Relaxed surfaces of OsVB4 (Pmma)

Miller indices refer to the conventional cell with roughly a = 7.4 Å, b = 2.9 Å, c = 5.0 Å. A slab's termination, or an adsorbate's site, needn't be the most stable one. Unless it was free, the lattice is the bulk crystal's, which may come from another functional.

A (001) slab (24 B, 6 Os and 6 V atoms), relaxed in r2SCAN:
36
Lattice="2.8494 0 0 0 7.3833 0 0 0 27.8544" pbc="T T F"
Os 0 1.846 7.535
B 0 4.05 7.486
B 0 7.025 7.486
B 1.425 0.294 8.01
B 1.425 3.397 8.01
V 1.425 5.537 8.135
V 1.425 1.846 9.784
B 1.425 4.01 9.778
B 1.425 7.065 9.778
B 0 0.349 10.604
B 0 3.343 10.604
Os 0 5.537 10.59
Os 0 1.846 12.27
B 0 4.046 12.268
B 0 7.029 12.268
B 1.425 0.308 13.093
B 1.425 3.384 13.093
V 1.425 5.537 13.106
V 1.425 1.846 14.748
B 1.425 4 14.761
B 1.425 7.075 14.761
B 0 0.355 15.587
B 0 3.337 15.587
Os 0 5.537 15.585
Os 0 1.846 17.264
B 0 4.041 17.251
B 0 7.034 17.251
B 1.425 0.318 18.077
B 1.425 3.373 18.077
V 1.425 5.537 18.071
V 1.425 1.846 19.72
B 1.425 3.986 19.844
B 1.425 7.089 19.844
Os 0 5.537 20.32
B 0 0.359 20.369
B 0 3.333 20.369

A (011) slab (40 B, 10 Os and 10 V atoms), relaxed in r2SCAN:
60
Lattice="5.741 0 0 0 7.3833 0 0 0 25.2878" pbc="T T F"
Os 1.453 1.846 7.481
V 4.315 1.846 7.506
B 1.464 4.024 7.452
B 1.464 7.051 7.452
B 4.322 4.076 7.581
B 4.322 6.999 7.581
B 0.025 0.315 7.982
B 2.9 0.351 7.985
B 2.9 3.341 7.985
B 0.025 3.377 7.982
V 0.04 5.537 8.122
Os 2.882 5.537 8.138
V 2.947 1.846 9.742
B 0.028 4.037 9.742
B 0.028 7.038 9.742
Os 0.014 1.846 9.781
B 2.902 4.009 9.785
B 2.902 7.066 9.785
B 4.346 0.31 10.591
B 1.47 0.351 10.569
B 1.47 3.341 10.569
B 4.346 3.382 10.591
Os 1.476 5.537 10.574
V 4.342 5.537 10.564
V 1.487 1.846 12.229
Os 4.346 1.846 12.235
B 1.482 4.001 12.226
B 4.354 4.048 12.23
B 4.354 7.027 12.23
B 1.482 7.074 12.226
B 2.929 0.309 13.062
B 0.057 0.356 13.058
B 0.057 3.335 13.058
B 2.929 3.382 13.062
Os 0.065 5.537 13.052
V 2.923 5.537 13.059
V 0.068 1.846 14.724
Os 2.935 1.846 14.714
B 0.065 4.002 14.697
B 2.941 4.043 14.719
B 2.941 7.032 14.719
B 0.065 7.073 14.697
B 1.508 0.318 15.503
B 4.382 0.345 15.546
B 4.382 3.347 15.546
B 1.508 3.374 15.503
V 1.464 5.537 15.546
Os 4.396 5.537 15.507
Os 1.529 1.846 17.15
V 4.371 1.846 17.166
B 1.511 4.042 17.303
B 4.386 4.006 17.306
B 1.511 7.033 17.303
B 4.386 7.068 17.306
B 0.089 0.385 17.707
B 0.089 3.307 17.707
B 2.947 0.333 17.836
B 2.947 3.359 17.836
V 0.096 5.537 17.781
Os 2.957 5.537 17.807

A (111) slab (40 B, 10 Os and 10 V atoms), relaxed in r2SCAN with the first 22 atoms held:
60
Lattice="5.741 0 0 1.4143 7.7866 0 0 0 26.2727" pbc="T T F"
B 1.469 6.024 11.006
B 4.343 5.984 10.995
B 1.482 1.96 11.384
B 4.356 1.999 11.399
B 2.928 1.111 11.971
B 5.795 1.073 11.956
B 4.356 4.834 12.349
B 1.482 4.874 12.36
V 2.921 3.156 12.652
Os 5.804 3.154 12.659
V 1.49 6.916 13.049
Os 4.347 6.919 13.042
B 2.928 5.198 13.34
B 5.795 5.238 13.352
B 2.942 1.213 13.744
B 5.809 1.174 13.729
B 1.514 0.325 14.317
B 4.381 0.287 14.302
B 2.942 4.048 14.694
B 5.809 4.088 14.706
V 1.507 2.37 14.997
Os 4.39 2.368 15.004
B 2.896 6.983 7.701
B 1.415 6.29 7.778
B 4.341 6.272 7.781
V 5.771 4.682 8.097
Os 2.846 4.809 8.117
B 1.489 2.993 8.163
V 2.88 0.647 8.458
Os 5.835 0.611 8.472
B 5.758 6.786 8.546
B 5.772 2.724 9.034
B 2.961 2.774 9.05
B 1.504 1.844 9.612
B 4.347 1.894 9.565
B 5.767 5.622 9.984
B 2.898 5.56 10.08
V 4.354 3.936 10.302
Os 1.477 3.93 10.371
V 2.896 7.709 10.706
Os 5.746 7.713 10.685
Os 2.931 6.129 15.394
V 5.796 6.136 15.4
B 1.503 4.409 15.671
B 4.383 4.441 15.742
B 1.483 0.44 16.074
B 4.364 0.422 16.096
B 1.44 7.332 16.638
B 4.369 7.329 16.688
B 1.496 3.251 17.108
Os 2.929 1.661 17.246
B 4.375 3.297 17.225
V 5.854 1.564 17.35
Os 1.554 5.389 17.667
B 5.827 3.898 17.756
V 4.337 5.449 17.768
B 2.914 3.715 17.917
B 2.134 0.061 18.316
B 1.727 7.445 18.338
B 2.889 6.446 18.898

A (010) slab (32 B, 8 Os and 8 V atoms), relaxed in r2SCAN with the first 24 atoms held:
48
Lattice="4.984 0 0 0 7.3833 0 0 0 24.5331" pbc="T T F"
B 3.321 0.351 10.129
Os 1.653 1.846 10.129
B 3.321 3.341 10.129
B 1.663 4.042 10.129
Os 3.331 5.537 10.129
B 1.663 7.033 10.129
B 0.833 0.309 11.554
V 4.16 1.846 11.554
B 0.833 3.382 11.554
B 4.151 4.001 11.554
V 0.824 5.537 11.554
B 4.151 7.074 11.554
B 3.321 0.351 12.979
Os 1.653 1.846 12.979
B 3.321 3.341 12.979
B 1.663 4.042 12.979
Os 3.331 5.537 12.979
B 1.663 7.033 12.979
B 0.833 0.309 14.404
V 4.16 1.846 14.404
B 0.833 3.382 14.404
B 4.151 4.001 14.404
V 0.824 5.537 14.404
B 4.151 7.074 14.404
B 3.269 0.291 7.346
B 3.269 3.4 7.346
B 1.715 3.983 7.346
B 1.715 7.092 7.346
Os 1.836 1.846 7.46
Os 3.148 5.537 7.46
B 0.799 0.327 8.664
V 4.136 1.846 8.669
B 0.799 3.364 8.664
B 4.185 4.019 8.664
V 0.848 5.537 8.669
B 4.185 7.056 8.664
Os 1.652 1.846 15.848
Os 3.332 5.537 15.848
B 3.304 0.353 15.857
B 3.304 3.339 15.857
B 1.68 4.044 15.857
B 1.68 7.031 15.857
B 0.734 0.345 17.1
V 4.227 1.846 17.06
B 0.734 3.347 17.1
B 4.25 4.036 17.1
V 0.757 5.537 17.06
B 4.25 7.039 17.1
